Relaxed structures from a DFT study of Si on Al's site next to a vacancy of Al in AlN (P63mc)

They can include metastable forms and reference structures, such as a clean host or a free molecule. Learned potentials proposed many of the starting structures, and made any amorphous part.

A periodic cell (Al148N150Si, net moment 2 μB), relaxed in HSE06:
299
Lattice="15.5237 0 0 -7.7618 13.4439 0 0 0 14.9044" pbc="T T T"
Al 0.049 1.806 0.037
Al 3.115 1.8 0.004
Al 6.203 1.8 0.002
Al 9.295 1.776 0.007
Al 12.386 1.767 0.036
Al -1.558 4.467 0
Al 1.555 4.487 0.003
Al 4.658 4.486 0.001
Al 7.761 4.48 0
Al 10.862 4.477 0.005
Al -3.107 7.167 0.001
Al 3.101 7.164 0.003
Al 9.314 7.163 0.002
Al 7.744 9.822 0.032
Al -4.663 9.86 0.002
Al -1.555 9.858 0.003
Al -3.095 12.55 0.003
Al -6.169 12.579 0.036
Al -0.017 12.566 0.012
N 3.089 12.549 1.782
N 0.015 1.805 1.913
N 3.108 1.796 1.902
N 6.209 1.796 1.899
N 9.313 1.788 1.896
N 12.411 1.789 1.906
N -1.555 4.478 1.898
N 1.554 4.485 1.9
N 4.658 4.484 1.899
N 7.763 4.48 1.897
N 10.865 4.479 1.899
N -3.106 7.169 1.898
N -0.002 7.171 1.896
N 3.103 7.169 1.9
N 6.208 7.174 1.896
N 9.315 7.168 1.899
N -4.656 9.859 1.9
N -1.553 9.86 1.899
N 1.551 9.862 1.891
N 4.653 9.857 1.892
N 7.764 9.853 1.909
N -3.099 12.549 1.9
N -6.191 12.555 1.913
N -0.005 12.552 1.901
N 6.237 12.564 2.056
Al 4.701 11.665 2.423
Al 1.556 0.898 2.504
Al 4.657 0.898 2.489
Al 7.756 0.899 2.491
Al 10.866 0.896 2.477
Al 13.984 0.88 2.482
Al 0.002 3.591 2.494
Al 3.106 3.589 2.487
Al 6.209 3.589 2.487
Al 9.313 3.586 2.486
Al 12.418 3.584 2.489
Al -1.553 6.272 2.483
Al 1.552 6.277 2.487
Al 4.657 6.277 2.485
Al 7.76 6.277 2.483
Al 10.866 6.273 2.487
Al -3.106 8.961 2.485
Al -0.001 8.962 2.482
Al 3.109 8.964 2.48
Al 6.204 8.97 2.486
Al 9.315 8.962 2.491
Al -1.555 11.65 2.49
Al 1.544 11.647 2.47
Al -4.651 11.65 2.494
Al 7.755 11.666 2.479
N 1.556 0.899 4.396
N 4.66 0.897 4.385
N 7.76 0.898 4.383
N 10.863 0.886 4.367
N 13.973 0.929 4.397
N 0.003 3.594 4.389
N 3.106 3.588 4.385
N 6.21 3.586 4.384
N 9.314 3.583 4.382
N 12.415 3.589 4.384
N -1.553 6.275 4.382
N 1.552 6.277 4.384
N 4.657 6.275 4.383
N 7.761 6.273 4.381
N 10.867 6.272 4.384
N -3.103 8.962 4.383
N 0 8.965 4.38
N 3.1 8.96 4.376
N 6.208 8.964 4.383
N 9.319 8.957 4.386
N 4.629 11.65 4.356
N 7.788 11.638 4.398
N -4.647 11.651 4.389
N -1.549 11.651 4.385
N 1.556 11.658 4.362
Al 6.21 12.55 4.896
Al 0 1.8 4.975
Al 3.107 1.796 4.973
Al 6.209 1.795 4.972
Al 9.314 1.79 4.966
Al 12.42 1.794 4.966
Al -1.553 4.482 4.971
Al 1.554 4.486 4.972
Al 4.658 4.485 4.97
Al 7.762 4.482 4.97
Al 10.865 4.482 4.971
Al -3.105 7.17 4.97
Al 0 7.172 4.969
Al 3.105 7.173 4.968
Al 6.209 7.173 4.967
Al 9.314 7.168 4.97
Al -4.656 9.858 4.971
Al -1.552 9.858 4.97
Al 1.554 9.861 4.961
Al 4.652 9.867 4.953
Al 7.766 9.858 4.969
Al -6.205 12.545 4.974
Al -3.101 12.549 4.973
Al 0.002 12.549 4.965
Al 3.107 12.542 4.971
N 6.207 12.547 6.831
N 0.002 1.797 6.873
N 3.109 1.796 6.869
N 6.211 1.794 6.87
N 9.313 1.793 6.862
N 12.412 1.795 6.865
N -1.554 4.483 6.868
N 1.554 4.485 6.869
N 4.658 4.483 6.868
N 7.762 4.481 6.868
N 10.864 4.481 6.868
N -3.105 7.17 6.868
N -0.001 7.172 6.868
N 3.104 7.173 6.867
N 6.209 7.169 6.865
N 9.314 7.168 6.867
N -4.655 9.858 6.868
N -1.552 9.859 6.869
N 1.551 9.861 6.859
N 4.654 9.859 6.855
N 7.762 9.854 6.869
N -6.204 12.549 6.872
N -3.101 12.549 6.87
N 0.001 12.548 6.863
N 3.1 12.549 6.864
Al 1.555 0.899 7.448
Al 10.864 0.897 7.448
Al 13.969 0.888 7.433
Al 3.105 8.967 7.449
Al 6.205 8.964 7.445
Al 4.663 11.653 7.431
Al 7.755 11.655 7.432
Al 4.658 0.897 7.455
Al 7.763 0.896 7.453
Al 0 3.588 7.452
Al 3.105 3.588 7.454
Al 6.209 3.587 7.454
Al 9.313 3.585 7.453
Al 12.418 3.585 7.451
Al -1.553 6.274 7.455
Al 1.553 6.277 7.454
Al 4.657 6.276 7.452
Al 7.761 6.275 7.453
Al 10.866 6.274 7.454
Al -3.105 8.962 7.454
Al 0.002 8.964 7.454
Al 9.314 8.962 7.45
Al -4.655 11.65 7.452
Al -1.551 11.652 7.454
Al 1.551 11.65 7.451
N 1.556 0.899 9.343
N 10.861 0.898 9.342
N 13.968 0.892 9.343
N -0.001 3.589 9.35
N 3.102 8.966 9.349
N 6.204 8.962 9.343
N 9.316 8.961 9.347
N -4.654 11.649 9.349
N 1.548 11.649 9.346
N 4.656 11.651 9.331
N 7.757 11.653 9.341
N 4.658 0.897 9.352
N 7.762 0.895 9.354
N 3.105 3.587 9.352
N 6.209 3.586 9.352
N 9.313 3.583 9.354
N 12.418 3.585 9.351
N -1.553 6.274 9.354
N 1.551 6.276 9.352
N 4.656 6.276 9.35
N 7.76 6.274 9.352
N 10.866 6.273 9.353
N -3.105 8.962 9.353
N 0.001 8.964 9.354
N -1.551 11.652 9.353
Al 0.001 1.792 9.919
Al 3.104 1.794 9.935
Al 6.208 1.794 9.936
Al 9.314 1.791 9.938
Al 12.414 1.79 9.923
Al -1.554 4.48 9.938
Al 1.552 4.483 9.936
Al 4.656 4.484 9.936
Al 7.761 4.483 9.938
Al 10.866 4.481 9.937
Al -3.106 7.17 9.938
Al -0.001 7.171 9.939
Al 3.104 7.174 9.936
Al 6.207 7.173 9.936
Al 9.313 7.171 9.936
Al -4.659 9.859 9.937
Al -1.553 9.859 9.937
Al 1.553 9.861 9.941
Al 4.656 9.864 9.936
Al 7.759 9.856 9.919
Al -6.209 12.549 9.919
Al -3.105 12.548 9.936
Al 0.001 12.546 9.939
Al 3.106 12.545 9.915
Al 6.201 12.541 9.928
N 0.003 1.79 11.815
N 3.105 1.794 11.834
N 6.209 1.794 11.834
N 9.317 1.788 11.845
N 12.406 1.783 11.827
N -1.557 4.474 11.84
N 1.55 4.481 11.834
N 4.656 4.483 11.834
N 7.763 4.481 11.838
N 10.866 4.478 11.836
N -3.106 7.169 11.837
N -0.003 7.171 11.838
N 3.102 7.173 11.833
N 6.208 7.173 11.835
N 9.313 7.169 11.835
N -4.661 9.86 11.837
N -1.555 9.859 11.836
N 1.552 9.869 11.848
N 4.657 9.866 11.831
N 7.759 9.854 11.814
N -3.104 12.548 11.835
N 0.003 12.546 11.843
N 6.194 12.538 11.839
N -6.208 12.553 11.815
N 3.097 12.552 11.798
Al 1.552 0.895 12.413
Al 4.656 0.897 12.419
Al 7.756 0.897 12.419
Al 10.864 0.873 12.398
Al 13.972 0.882 12.375
Al 0 3.578 12.418
Al 3.104 3.587 12.42
Al 6.207 3.587 12.419
Al 9.314 3.583 12.419
Al 12.415 3.574 12.419
Al -1.555 6.27 12.422
Al 1.552 6.275 12.42
Al 4.655 6.278 12.419
Al 7.759 6.277 12.42
Al 10.865 6.272 12.419
Al -3.109 8.962 12.421
Al -0.001 8.965 12.421
Al 3.111 8.966 12.429
Al 6.205 8.971 12.415
Al 9.307 8.964 12.419
Al -1.554 11.65 12.419
Al -4.662 11.654 12.418
Al 1.567 11.663 12.412
Al 7.753 11.653 12.373
Al 4.633 11.658 12.463
N 13.982 1.12 14.244
N 7.974 11.539 14.242
N 10.849 0.779 14.344
N 1.566 0.903 14.316
N 4.66 0.897 14.319
N 7.751 0.899 14.317
N 0.006 3.589 14.318
N 3.107 3.589 14.319
N 6.209 3.587 14.318
N 9.319 3.564 14.32
N 12.4 3.558 14.321
N -1.556 6.267 14.32
N 1.548 6.272 14.318
N 4.655 6.274 14.317
N 7.758 6.274 14.32
N 10.865 6.266 14.318
N 3.092 8.939 14.321
N -3.107 8.961 14.32
N 0.003 8.976 14.32
N 6.19 8.98 14.315
N 9.312 8.953 14.319
N 4.393 11.616 14.291
N -4.642 11.655 14.318
N -1.543 11.651 14.318
N 1.585 11.715 14.354
Al -0.001 7.171 14.903
Al 6.199 7.179 14.902
Al 1.567 9.857 14.903
Al 4.631 9.894 14.901
Si 3.102 12.513 14.895

A periodic cell (Al148N150Si, charge -1, net moment 1 μB), relaxed in HSE06:
299
Lattice="15.5237 0 0 -7.7618 13.4439 0 0 0 14.9044" pbc="T T T"
Al 6.189 1.78 0.014
Al 9.305 1.789 0.006
Al 12.42 1.793 0.005
Al -1.554 4.482 0.002
Al 1.552 4.483 0.003
Al 4.656 4.475 0.003
Al 7.757 4.479 0.003
Al 10.863 4.485 0.005
Al -3.104 7.182 0
Al 0 7.174 0.003
Al 3.106 7.172 0.002
Al 6.211 7.172 0.003
Al 9.313 7.181 -0.001
Al 1.552 9.862 0.002
Al 4.659 9.863 0.002
Al -0.017 12.54 0.012
Al 3.102 12.546 0.005
Al 6.219 12.543 0.012
Al -6.202 12.567 0.048
Al -3.106 12.54 0.056
N -4.653 9.607 1.811
N -2.958 12.607 1.847
N 2.994 1.745 1.924
N 0.07 1.797 1.937
N 6.187 1.817 1.907
N 9.31 1.795 1.903
N 12.433 1.797 1.903
N -1.548 4.475 1.901
N 1.553 4.49 1.901
N 4.641 4.47 1.902
N 7.757 4.485 1.901
N 10.865 4.485 1.903
N -3.094 7.163 1.9
N 0.005 7.169 1.901
N 3.107 7.17 1.9
N 6.207 7.174 1.902
N 9.304 7.17 1.9
N -1.532 9.853 1.893
N 1.563 9.855 1.9
N 4.656 9.859 1.9
N 7.764 9.884 1.897
N 0.035 12.54 1.903
N 3.107 12.549 1.9
N 6.176 12.546 1.904
N -6.397 12.76 1.87
Al 4.639 0.824 2.482
Si 1.528 0.876 2.475
Al 7.738 0.887 2.476
Al 10.865 0.896 2.483
Al 13.979 0.882 2.484
Al 0.009 3.607 2.497
Al 3.087 3.577 2.49
Al 6.204 3.584 2.491
Al 9.309 3.585 2.486
Al 12.417 3.588 2.488
Al -1.546 6.272 2.487
Al 1.556 6.281 2.488
Al 4.655 6.27 2.486
Al 7.757 6.272 2.489
Al 10.866 6.284 2.487
Al -3.051 8.961 2.516
Al 0.008 8.968 2.487
Al 3.109 8.962 2.487
Al 6.212 8.976 2.485
Al 9.272 8.963 2.52
Al -1.572 11.667 2.479
Al 1.558 11.652 2.489
Al 4.648 11.651 2.49
Al 7.774 11.693 2.486
N 1.541 0.909 4.269
N 4.651 0.901 4.381
N 7.759 0.897 4.38
N 10.867 0.898 4.383
N 13.971 0.899 4.379
N 0 3.592 4.387
N 3.099 3.583 4.381
N 6.207 3.59 4.387
N 9.312 3.586 4.385
N 12.418 3.587 4.385
N -1.549 6.27 4.385
N 1.554 6.274 4.386
N 4.656 6.272 4.384
N 7.759 6.272 4.386
N 10.866 6.274 4.386
N -3.094 8.952 4.395
N 0.005 8.96 4.387
N 3.108 8.96 4.386
N 6.21 8.964 4.384
N 9.305 8.954 4.396
N -1.535 11.644 4.388
N 1.56 11.649 4.389
N 4.652 11.651 4.388
N 7.747 11.653 4.382
N -4.66 11.629 4.66
Al 3.111 1.783 4.948
Al -6.189 12.518 4.93
Al -3.123 12.523 4.937
Al -0.007 1.797 4.954
Al 6.2 1.786 4.959
Al 9.308 1.79 4.965
Al 12.416 1.793 4.968
Al -1.555 4.484 4.975
Al 1.553 4.485 4.974
Al 4.656 4.479 4.969
Al 7.759 4.48 4.972
Al 10.863 4.482 4.971
Al -3.103 7.17 4.976
Al 0 7.172 4.972
Al 3.106 7.171 4.972
Al 6.21 7.172 4.969
Al 9.312 7.169 4.977
Al -4.655 9.868 4.983
Al -1.552 9.867 4.975
Al 1.554 9.86 4.971
Al 4.658 9.86 4.972
Al 7.765 9.869 4.975
Al -0.003 12.544 4.964
Al 3.103 12.548 4.973
Al 6.208 12.545 4.968
N 0.001 1.797 6.848
N 3.09 1.79 6.846
N 6.211 1.801 6.862
N 9.315 1.794 6.865
N 12.419 1.794 6.866
N -1.553 4.479 6.87
N 1.551 4.483 6.868
N 4.653 4.481 6.867
N 7.76 4.48 6.87
N 10.866 4.479 6.869
N -3.1 7.156 6.873
N 0.002 7.167 6.87
N 3.105 7.169 6.87
N 6.207 7.169 6.869
N 9.308 7.158 6.874
N -4.658 9.802 6.9
N -1.549 9.854 6.875
N 1.556 9.857 6.87
N 4.656 9.859 6.87
N 7.76 9.86 6.873
N 0.012 12.549 6.866
N 3.105 12.55 6.871
N -6.255 12.584 6.861
N -3.065 12.569 6.876
N 6.197 12.551 6.865
Al -4.658 11.653 7.314
Al 4.659 0.894 7.439
Al 7.758 0.895 7.447
Al 13.972 0.896 7.447
Al 3.102 3.579 7.447
Al -1.548 11.657 7.448
Al 7.757 11.661 7.447
Al 1.545 0.897 7.459
Al 10.865 0.897 7.454
Al 0 3.585 7.45
Al 6.208 3.583 7.451
Al 9.312 3.583 7.454
Al 12.417 3.584 7.456
Al -1.55 6.271 7.458
Al 1.553 6.274 7.457
Al 4.656 6.272 7.455
Al 7.758 6.27 7.457
Al 10.866 6.272 7.456
Al -3.103 8.953 7.461
Al 0.001 8.963 7.453
Al 3.105 8.963 7.456
Al 6.21 8.964 7.455
Al 9.312 8.954 7.462
Al 1.553 11.653 7.453
Al 4.655 11.653 7.455
N 4.654 0.906 9.34
N 7.761 0.898 9.347
N 13.971 0.899 9.346
N -0.001 3.585 9.349
N 3.103 3.587 9.345
N -1.545 11.649 9.348
N -4.662 11.653 9.287
N 7.754 11.651 9.346
N 1.549 0.906 9.351
N 10.866 0.898 9.353
N 6.208 3.586 9.351
N 9.313 3.584 9.354
N 12.418 3.584 9.355
N -1.55 6.27 9.355
N 1.553 6.272 9.355
N 4.656 6.272 9.354
N 7.758 6.271 9.355
N 10.866 6.271 9.354
N -3.098 8.955 9.358
N 0.006 8.959 9.35
N 3.106 8.961 9.354
N 6.205 8.96 9.352
N 9.304 8.956 9.36
N 1.555 11.651 9.351
N 4.656 11.652 9.354
Al -0.002 1.793 9.939
Al 3.106 1.793 9.932
Al 6.205 1.79 9.933
Al 9.31 1.791 9.94
Al 12.419 1.791 9.94
Al -1.552 4.48 9.941
Al 1.553 4.478 9.938
Al 4.655 4.479 9.938
Al 7.759 4.479 9.94
Al 10.864 4.48 9.941
Al -3.105 7.168 9.938
Al 0 7.17 9.94
Al 3.105 7.17 9.94
Al 6.208 7.17 9.94
Al 9.312 7.168 9.938
Al -4.658 9.874 9.903
Al -1.549 9.86 9.93
Al 1.553 9.86 9.938
Al 4.657 9.86 9.939
Al 7.758 9.862 9.934
Al -6.2 12.54 9.904
Al -3.118 12.543 9.898
Al -0.002 12.548 9.934
Al 3.104 12.548 9.94
Al 6.211 12.549 9.938
N -0.006 1.795 11.833
N 3.104 1.797 11.823
N 6.208 1.791 11.83
N 9.312 1.792 11.839
N 12.419 1.791 11.841
N -1.552 4.48 11.84
N 1.552 4.479 11.839
N 4.654 4.48 11.838
N 7.759 4.48 11.838
N 10.865 4.48 11.839
N -3.105 7.165 11.834
N 0.001 7.169 11.837
N 3.105 7.17 11.838
N 6.208 7.17 11.839
N 9.313 7.166 11.834
N -4.657 9.866 11.816
N -1.547 9.856 11.822
N 1.554 9.859 11.835
N 4.657 9.86 11.837
N 7.757 9.862 11.83
N -6.209 12.547 11.806
N -3.11 12.548 11.806
N 3.105 12.549 11.837
N 0.001 12.55 11.828
N 6.21 12.552 11.837
Al 1.554 0.891 12.399
Al 4.652 0.889 12.415
Al 7.755 0.893 12.427
Al 10.864 0.896 12.426
Al 13.974 0.896 12.43
Al 0 3.582 12.427
Al 3.104 3.578 12.426
Al 6.207 3.579 12.425
Al 9.311 3.583 12.426
Al 12.417 3.585 12.425
Al -1.553 6.275 12.424
Al 1.552 6.274 12.423
Al 4.657 6.272 12.425
Al 7.761 6.273 12.424
Al 10.866 6.275 12.424
Al -3.103 8.967 12.4
Al -0.001 8.966 12.421
Al 3.105 8.965 12.423
Al 6.211 8.966 12.424
Al 9.314 8.967 12.402
Al -4.659 11.661 12.416
Al -1.56 11.653 12.409
Al 1.548 11.654 12.424
Al 4.659 11.654 12.424
Al 7.771 11.656 12.421
N 1.552 0.904 14.281
N 4.641 0.904 14.304
N 7.753 0.895 14.325
N 10.866 0.899 14.325
N 13.979 0.901 14.336
N -0.001 3.581 14.33
N 3.101 3.579 14.33
N 6.207 3.583 14.32
N 9.312 3.585 14.323
N 12.417 3.587 14.323
N -1.551 6.273 14.322
N 1.553 6.273 14.321
N 4.657 6.271 14.324
N 7.761 6.274 14.321
N 10.866 6.277 14.323
N -3.098 8.963 14.293
N 0.004 8.96 14.317
N 3.107 8.963 14.32
N 6.211 8.964 14.322
N 9.31 8.964 14.295
N -1.55 11.642 14.289
N -4.668 11.664 14.312
N 1.552 11.652 14.318
N 4.659 11.654 14.319
N 7.768 11.655 14.314
Al 0.022 1.782 14.901
Al 3.09 1.773 14.888
Al -4.654 9.88 14.852
Al -1.554 9.868 14.9
Al 7.77 9.869 14.9

A periodic cell (Al148N150Si, charge -2), relaxed in HSE06:
299
Lattice="15.5237 0 0 -7.7618 13.4439 0 0 0 14.9044" pbc="T T T"
Al 6.187 1.779 0.016
Al 9.305 1.79 0.009
Al 12.421 1.793 0.008
Al -1.554 4.485 0.005
Al 1.551 4.483 0.004
Al 4.657 4.476 0.004
Al 7.757 4.483 0.006
Al 10.863 4.49 0.009
Al -3.109 7.193 0.016
Al -0.004 7.175 0.004
Al 3.105 7.172 0.003
Al 6.214 7.173 0.004
Al 9.316 7.192 0.015
Al -1.565 9.865 -0.001
Al 1.548 9.861 0.005
Al 4.661 9.861 0.005
Al 7.779 9.864 0
Al -0.022 12.537 0.016
Al 3.103 12.545 0.007
Al 6.225 12.539 0.015
Al -4.656 9.868 0.062
Al -3.114 12.533 0.063
Al -6.187 12.555 0.054
N -4.66 9.658 1.846
N -2.937 12.639 1.845
N 0.07 1.801 1.938
N 2.994 1.753 1.925
N 6.192 1.828 1.908
N 9.31 1.792 1.905
N 12.434 1.794 1.905
N -1.543 4.467 1.903
N 1.553 4.492 1.902
N 4.639 4.471 1.904
N 7.752 4.479 1.903
N 10.866 4.478 1.905
N -3.077 7.136 1.905
N 9.283 7.139 1.905
N 0.009 7.166 1.902
N 3.106 7.17 1.9
N 6.2 7.169 1.903
N -1.539 9.849 1.892
N 1.561 9.853 1.902
N 4.656 9.856 1.902
N 7.762 9.875 1.895
N 0.037 12.538 1.905
N 3.109 12.547 1.902
N 6.181 12.543 1.905
N -6.4 12.771 1.872
Al 4.646 0.838 2.483
Si 1.528 0.88 2.475
Al 7.735 0.884 2.475
Al 10.866 0.894 2.484
Al 13.983 0.878 2.484
Al 0.01 3.607 2.498
Al 3.086 3.58 2.491
Al 6.204 3.588 2.492
Al 9.308 3.587 2.485
Al 12.418 3.589 2.488
Al -1.546 6.27 2.488
Al 1.555 6.283 2.489
Al 4.653 6.272 2.487
Al 7.755 6.269 2.49
Al 10.865 6.294 2.477
Al -3.132 8.982 2.473
Al -0.008 8.968 2.484
Al 3.108 8.962 2.487
Al 6.224 8.973 2.483
Al 9.345 8.976 2.476
Al 1.557 11.649 2.488
Al 4.653 11.648 2.489
Al -1.583 11.66 2.474
Al 7.789 11.678 2.481
N 1.541 0.917 4.27
N 4.654 0.913 4.383
N 7.759 0.898 4.382
N 10.868 0.897 4.384
N 13.972 0.899 4.38
N 0.001 3.593 4.389
N 3.099 3.587 4.384
N 6.206 3.593 4.391
N 9.312 3.585 4.386
N 12.42 3.585 4.387
N -1.544 6.266 4.388
N 1.555 6.275 4.388
N 4.653 6.273 4.386
N 7.753 6.267 4.39
N 10.866 6.271 4.384
N -3.091 8.949 4.386
N 9.3 8.949 4.387
N 0.007 8.959 4.387
N 3.107 8.961 4.387
N 6.207 8.963 4.385
N -1.534 11.646 4.386
N 1.562 11.649 4.389
N 4.652 11.65 4.388
N 7.749 11.654 4.379
N -4.658 11.653 4.79
Al -4.656 9.863 4.942
Al -6.203 12.532 4.941
Al -3.107 12.538 4.946
Al -0.007 1.8 4.956
Al 3.111 1.786 4.951
Al 6.203 1.791 4.962
Al 9.308 1.791 4.964
Al 12.417 1.793 4.968
Al -1.556 4.485 4.975
Al 1.553 4.487 4.976
Al 4.656 4.481 4.971
Al 7.759 4.482 4.973
Al 10.864 4.486 4.966
Al -3.103 7.175 4.961
Al -0.001 7.174 4.97
Al 3.106 7.172 4.973
Al 6.21 7.173 4.968
Al 9.311 7.174 4.963
Al -1.561 9.863 4.961
Al 1.551 9.859 4.969
Al 4.66 9.859 4.97
Al 7.774 9.863 4.961
Al -0.003 12.542 4.961
Al 3.105 12.547 4.972
Al 6.21 12.542 4.966
N 3.09 1.792 6.849
N -0.001 1.803 6.85
N 6.215 1.807 6.864
N 9.316 1.794 6.866
N 12.419 1.794 6.867
N -1.553 4.478 6.872
N 1.551 4.485 6.871
N 4.653 4.482 6.869
N 7.761 4.48 6.872
N 10.866 4.477 6.868
N -3.098 7.152 6.865
N 0.003 7.167 6.87
N 3.105 7.17 6.872
N 6.205 7.169 6.869
N 9.306 7.154 6.866
N -4.658 9.786 6.883
N -1.547 9.856 6.868
N 1.556 9.858 6.87
N 4.655 9.859 6.87
N 7.757 9.861 6.866
N -6.279 12.601 6.867
N -3.04 12.585 6.883
N 0.018 12.55 6.865
N 3.106 12.55 6.871
N 6.192 12.551 6.864
Al -4.657 11.653 7.219
Al 4.662 0.899 7.445
Al 7.759 0.895 7.447
Al 13.973 0.895 7.447
Al 3.102 3.581 7.449
Al 10.866 6.275 7.447
Al -3.105 8.953 7.447
Al -0.002 8.965 7.45
Al 9.314 8.953 7.448
Al -1.543 11.656 7.448
Al 7.753 11.659 7.448
Al 1.542 0.902 7.465
Al 10.865 0.897 7.454
Al -0.001 3.587 7.453
Al 6.21 3.586 7.454
Al 9.313 3.584 7.453
Al 12.417 3.585 7.455
Al -1.552 6.272 7.454
Al 1.552 6.276 7.458
Al 4.657 6.274 7.457
Al 7.76 6.272 7.453
Al 3.105 8.964 7.456
Al 6.213 8.966 7.451
Al 1.554 11.653 7.452
Al 4.654 11.653 7.455
N 4.654 0.911 9.343
N 7.762 0.899 9.347
N 13.971 0.899 9.347
N 3.103 3.589 9.347
N 10.866 6.271 9.347
N -3.096 8.954 9.346
N 0.006 8.959 9.348
N 6.204 8.961 9.349
N 9.302 8.956 9.347
N -1.542 11.648 9.347
N -4.661 11.654 9.254
N 7.751 11.65 9.345
N 1.548 0.91 9.355
N 10.867 0.898 9.355
N -0.001 3.586 9.351
N 6.208 3.588 9.353
N 9.314 3.584 9.354
N 12.418 3.584 9.355
N -1.55 6.27 9.353
N 1.553 6.273 9.356
N 4.656 6.273 9.355
N 7.758 6.271 9.352
N 3.106 8.962 9.354
N 1.556 11.652 9.352
N 4.656 11.653 9.355
Al -0.002 1.792 9.942
Al 3.106 1.794 9.935
Al 6.206 1.79 9.936
Al 9.31 1.792 9.941
Al 12.42 1.792 9.942
Al -1.553 4.482 9.942
Al 1.552 4.48 9.94
Al 4.656 4.48 9.94
Al 7.76 4.482 9.941
Al 10.865 4.484 9.941
Al -3.107 7.173 9.935
Al -0.002 7.172 9.939
Al 3.105 7.171 9.942
Al 6.21 7.172 9.939
Al 9.314 7.173 9.935
Al -4.658 9.881 9.883
Al -1.553 9.859 9.928
Al 1.551 9.86 9.938
Al 4.659 9.86 9.94
Al 7.762 9.861 9.932
Al -6.191 12.534 9.891
Al -3.125 12.537 9.884
Al -0.003 12.548 9.935
Al 3.104 12.548 9.942
Al 6.214 12.548 9.94
N -0.006 1.795 11.835
N 3.104 1.798 11.824
N 6.209 1.792 11.832
N 9.312 1.792 11.84
N 12.42 1.792 11.842
N -1.552 4.481 11.84
N 1.552 4.48 11.84
N 4.654 4.481 11.839
N 7.76 4.481 11.838
N 10.865 4.481 11.839
N -3.107 7.166 11.828
N 0 7.17 11.835
N 3.105 7.17 11.839
N 6.208 7.171 11.837
N 9.314 7.167 11.828
N -4.657 9.866 11.794
N -1.548 9.856 11.817
N 1.553 9.859 11.835
N 4.657 9.86 11.837
N 7.757 9.862 11.824
N -6.206 12.545 11.798
N -3.111 12.547 11.797
N 3.105 12.549 11.839
N 0.002 12.551 11.829
N 6.211 12.552 11.838
Al 1.556 0.884 12.4
Al 4.651 0.884 12.414
Al 7.755 0.892 12.43
Al 10.864 0.896 12.429
Al 13.975 0.895 12.433
Al -0.001 3.582 12.429
Al 3.104 3.578 12.428
Al 6.208 3.579 12.427
Al 9.312 3.586 12.428
Al 12.417 3.587 12.427
Al -1.558 6.279 12.426
Al 1.55 6.275 12.424
Al 4.659 6.274 12.426
Al 7.766 6.278 12.426
Al 10.865 6.281 12.428
Al -3.112 8.973 12.408
Al -0.007 8.967 12.423
Al 3.104 8.966 12.425
Al 6.216 8.967 12.425
Al 9.322 8.972 12.409
Al -4.657 11.65 12.425
Al -1.564 11.652 12.408
Al 1.546 11.653 12.426
Al 4.661 11.653 12.426
Al 7.777 11.654 12.421
N 1.553 0.901 14.282
N 4.64 0.905 14.301
N 7.753 0.895 14.327
N 10.867 0.898 14.326
N 13.98 0.9 14.337
N 0 3.58 14.33
N 3.101 3.58 14.332
N 6.206 3.583 14.32
N 9.312 3.585 14.324
N 12.417 3.586 14.324
N -1.552 6.273 14.32
N 1.553 6.273 14.321
N 4.656 6.271 14.324
N 7.761 6.273 14.319
N 10.866 6.277 14.324
N -3.096 8.964 14.287
N 0.004 8.961 14.317
N 3.106 8.964 14.321
N 6.209 8.964 14.321
N 9.305 8.963 14.288
N -1.55 11.643 14.287
N -4.665 11.655 14.309
N 1.552 11.653 14.319
N 4.66 11.654 14.321
N 7.771 11.655 14.314
Al 0.025 1.779 14.903
Al 3.09 1.77 14.888
